Relaxed structures: Fm-3m MgO(100) on F-43m CdSe(110)

6 cells of MgO(100) on 2 of CdSe(110), with [011] along [001]; the film is strained by +3.3% and −2.6% in the plane and +0.0% along its normal. The learned potential PET-MAD placed the film on the substrate, for up to three pairs of terminations. DFT then relaxed up to 6 Å on each side of the interface, with the rest of the substrate held and the rest of the film rigid, and the same atoms of each slab alone.

The interface (22 Cd, 54 Mg, 54 O and 22 Se atoms), relaxed in r2SCAN+rVV10:
152
Lattice="0 6.1109 0 -8.6421 0 0 0 0 56" pbc="T T F"
Se -6.476 1.693 7.234
Se -2.155 1.693 7.234
Cd -8.637 0.479 7.966
Cd -4.316 0.479 7.966
Cd -6.477 3.071 9.459
Cd -2.156 3.071 9.459
Se -8.639 4.598 9.629
Se -4.318 4.598 9.629
Se -6.477 1.574 11.696
Se -2.156 1.574 11.696
Cd -8.637 0.041 11.785
Cd -4.316 0.041 11.785
Cd -6.482 3.055 13.891
Cd -2.16 3.055 13.891
Se -4.321 4.583 13.891
Se 0 4.583 13.891
Cd -4.321 0 16.051
Cd 0 0 16.051
Se -6.482 1.528 16.051
Se -2.16 1.528 16.051
Cd -6.482 3.055 18.212
Cd -2.16 3.055 18.212
Se -4.321 4.583 18.212
Se 0 4.583 18.212
Cd -4.321 0 20.372
Cd 0 0 20.372
Se -6.482 1.528 20.372
Se -2.16 1.528 20.372
Cd -6.482 3.055 22.533
Cd -2.16 3.055 22.533
Se -4.321 4.583 22.533
Se 0 4.583 22.533
Cd -8.627 0.024 24.671
Se -6.456 1.547 24.708
Se -2.162 1.539 24.702
Cd -4.313 6.093 24.73
Se -8.615 4.51 26.78
Cd -6.351 3.076 26.881
Cd -2.244 3.091 26.854
Se -4.299 4.716 27.02
Cd -8.612 0.345 28.464
Se -2.092 1.677 29.049
Se -6.474 1.65 29.069
Cd -4.268 0.236 29.185
O -4.202 0.076 31.603
Mg -2.713 1.681 31.842
O -7.082 0.101 31.946
O -1.306 0.102 31.93
Mg -8.513 1.658 31.936
Mg -5.679 1.68 31.858
O -4.197 3.174 31.897
Mg -5.664 4.673 31.936
Mg -2.728 4.673 31.925
O -7.091 3.196 31.978
O -1.296 3.195 31.968
Mg -8.514 4.698 31.993
Mg -7.075 0.123 34.02
Mg -4.194 0.124 34.047
Mg -1.315 0.124 34.014
O -8.516 1.645 34.044
O -5.618 1.629 34
O -2.771 1.628 33.995
Mg -7.076 3.172 34.03
Mg -4.194 3.163 33.992
Mg -1.313 3.171 34.024
O -5.614 4.717 34.018
O -2.774 4.718 34.011
O -8.517 4.707 34.064
O -7.069 0.121 36.125
O -4.194 0.121 36.125
O -1.32 0.121 36.124
Mg -8.516 1.644 36.12
Mg -5.633 1.647 36.119
Mg -2.754 1.647 36.118
O -7.068 3.173 36.12
O -4.193 3.172 36.112
O -1.321 3.173 36.119
Mg -8.516 4.706 36.121
Mg -5.632 4.701 36.118
Mg -2.755 4.702 36.117
Mg -7.075 0.119 38.215
Mg -4.194 0.119 38.215
Mg -1.313 0.119 38.215
O -8.515 1.647 38.215
O -5.634 1.647 38.215
O -2.754 1.647 38.215
Mg -7.075 3.175 38.215
Mg -4.194 3.175 38.215
Mg -1.313 3.175 38.215
O -8.515 4.702 38.215
O -5.634 4.702 38.215
O -2.754 4.702 38.215
O -7.075 0.119 40.306
O -4.194 0.119 40.306
O -1.313 0.119 40.306
Mg -8.515 1.647 40.306
Mg -5.634 1.647 40.306
Mg -2.754 1.647 40.306
O -7.075 3.175 40.306
O -4.194 3.175 40.306
O -1.313 3.175 40.306
Mg -8.515 4.702 40.306
Mg -5.634 4.702 40.306
Mg -2.754 4.702 40.306
Mg -7.075 0.119 42.398
Mg -4.194 0.119 42.398
Mg -1.313 0.119 42.398
O -8.515 1.647 42.398
O -5.634 1.647 42.398
O -2.754 1.647 42.398
Mg -7.075 3.175 42.398
Mg -4.194 3.175 42.398
Mg -1.313 3.175 42.398
O -8.515 4.702 42.398
O -5.634 4.702 42.398
O -2.754 4.702 42.398
O -7.077 0.118 44.475
O -4.196 0.118 44.475
O -1.315 0.118 44.475
Mg -8.517 1.646 44.492
Mg -5.636 1.646 44.492
Mg -2.756 1.646 44.492
O -7.077 3.174 44.475
O -4.196 3.174 44.475
O -1.315 3.174 44.475
Mg -8.517 4.702 44.492
Mg -5.636 4.702 44.492
Mg -2.756 4.702 44.492
Mg -7.077 0.119 46.581
Mg -4.197 0.119 46.581
Mg -1.316 0.119 46.581
O -8.518 1.646 46.563
O -5.638 1.646 46.563
O -2.757 1.646 46.563
Mg -7.077 3.174 46.581
Mg -4.197 3.174 46.581
Mg -1.316 3.174 46.581
O -8.518 4.702 46.563
O -5.638 4.702 46.563
O -2.757 4.702 46.563
O -7.077 0.118 48.68
O -4.197 0.118 48.68
O -1.316 0.118 48.68
Mg -8.518 1.646 48.663
Mg -5.637 1.646 48.663
Mg -2.757 1.646 48.663
O -7.077 3.174 48.68
O -4.197 3.174 48.68
O -1.316 3.174 48.68
Mg -8.518 4.702 48.663
Mg -5.637 4.702 48.663
Mg -2.757 4.702 48.663

The strained slab of Fm-3m MgO(100) alone (54 Mg and 54 O atoms), relaxed in r2SCAN+rVV10:
108
Lattice="0 6.1109 0 -8.6421 0 0 0 0 30.24" pbc="T T F"
O -7.062 0.127 6.72
O -4.181 0.127 6.72
O -1.3 0.127 6.72
O -7.062 3.183 6.72
O -4.181 3.183 6.72
O -1.3 3.183 6.72
Mg -8.502 1.655 6.761
Mg -5.622 1.655 6.761
Mg -2.741 1.655 6.761
Mg -8.502 4.71 6.761
Mg -5.622 4.71 6.761
Mg -2.741 4.71 6.761
Mg -7.062 0.127 8.835
Mg -4.181 0.127 8.835
Mg -1.3 0.127 8.835
O -8.502 1.655 8.842
O -5.621 1.655 8.842
O -2.741 1.655 8.842
Mg -7.062 3.183 8.835
Mg -4.181 3.183 8.835
Mg -1.3 3.183 8.835
O -8.502 4.711 8.842
O -5.621 4.711 8.842
O -2.741 4.711 8.842
O -7.062 0.127 10.934
O -4.181 0.127 10.934
O -1.3 0.127 10.934
Mg -8.502 1.655 10.934
Mg -5.621 1.655 10.934
Mg -2.74 1.655 10.934
O -7.062 3.183 10.934
O -4.181 3.183 10.934
O -1.3 3.183 10.934
Mg -8.502 4.711 10.934
Mg -5.621 4.711 10.934
Mg -2.74 4.711 10.934
Mg -7.061 0.127 13.029
Mg -4.181 0.127 13.029
Mg -1.3 0.127 13.029
O -8.502 1.655 13.029
O -5.621 1.655 13.029
O -2.74 1.655 13.029
Mg -7.061 3.183 13.029
Mg -4.181 3.183 13.029
Mg -1.3 3.183 13.029
O -8.502 4.711 13.029
O -5.621 4.711 13.029
O -2.74 4.711 13.029
O -7.061 0.127 15.12
O -4.181 0.127 15.12
O -1.3 0.127 15.12
Mg -8.502 1.655 15.12
Mg -5.621 1.655 15.12
Mg -2.74 1.655 15.12
O -7.061 3.183 15.12
O -4.181 3.183 15.12
O -1.3 3.183 15.12
Mg -8.502 4.711 15.12
Mg -5.621 4.711 15.12
Mg -2.74 4.711 15.12
Mg -7.061 0.127 17.212
Mg -4.181 0.127 17.212
Mg -1.3 0.127 17.212
O -8.502 1.655 17.212
O -5.621 1.655 17.212
O -2.74 1.655 17.212
Mg -7.061 3.183 17.212
Mg -4.181 3.183 17.212
Mg -1.3 3.183 17.212
O -8.502 4.711 17.212
O -5.621 4.711 17.212
O -2.74 4.711 17.212
O -7.063 0.127 19.289
O -4.183 0.127 19.289
O -1.302 0.127 19.289
Mg -8.504 1.655 19.305
Mg -5.623 1.655 19.305
Mg -2.742 1.655 19.305
O -7.063 3.182 19.289
O -4.183 3.182 19.289
O -1.302 3.182 19.289
Mg -8.504 4.71 19.305
Mg -5.623 4.71 19.305
Mg -2.742 4.71 19.305
Mg -7.064 0.127 21.395
Mg -4.183 0.127 21.395
Mg -1.302 0.127 21.395
O -8.505 1.654 21.377
O -5.624 1.654 21.377
O -2.744 1.654 21.377
Mg -7.064 3.183 21.395
Mg -4.183 3.183 21.395
Mg -1.302 3.183 21.395
O -8.505 4.71 21.377
O -5.624 4.71 21.377
O -2.744 4.71 21.377
O -7.064 0.127 23.494
O -4.183 0.127 23.494
O -1.303 0.127 23.494
Mg -8.505 1.654 23.477
Mg -5.624 1.654 23.477
Mg -2.743 1.654 23.477
O -7.064 3.182 23.494
O -4.183 3.182 23.494
O -1.303 3.182 23.494
Mg -8.505 4.71 23.477
Mg -5.624 4.71 23.477
Mg -2.743 4.71 23.477
